Relaxed crystal structures

GdICl2 (C2/m), relaxed in r2SCAN+rVV10:
{"group": "C2/m", "cell": {"a": 6.818, "b": 13.077, "c": 6.456, "beta": 101.95}, "sites": [["Gd", "4g", 0, 0.168, 0], ["I", "4i", 0.2255, 0, 0.2804], ["Cl", "8j", 0.2755, 0.1896, 0.7638]]}

Gd2PI2 (P-3m1), relaxed in r2SCAN+rVV10:
{"group": "P-3m1", "cell": {"a": 4.123, "c": 10.605}, "sites": [["Gd", "2d", "1/3", "2/3", 0.1424], ["P", "1a", 0, 0, 0], ["I", "2d", "1/3", "2/3", 0.6638]]}

Li2TcCl6 (R-3), relaxed in r2SCAN+rVV10:
{"group": "R-3", "cell": {"a": 6.183, "c": 17.217}, "sites": [["Li", "6c", 0, 0, 0.3321], ["Tc", "3a", 0, 0, 0], ["Cl", "18f", 0.003, 0.3148, 0.0788]]}

GdCl3 (C2/m), relaxed in r2SCAN+rVV10:
{"group": "C2/m", "cell": {"a": 6.977, "b": 12.02, "c": 6.321, "beta": 111.44}, "sites": [["Gd", "4g", 0, 0.1664, 0], ["Cl", "4i", 0.2193, 0, 0.256], ["Cl", "8j", 0.2601, 0.322, 0.2468]]}
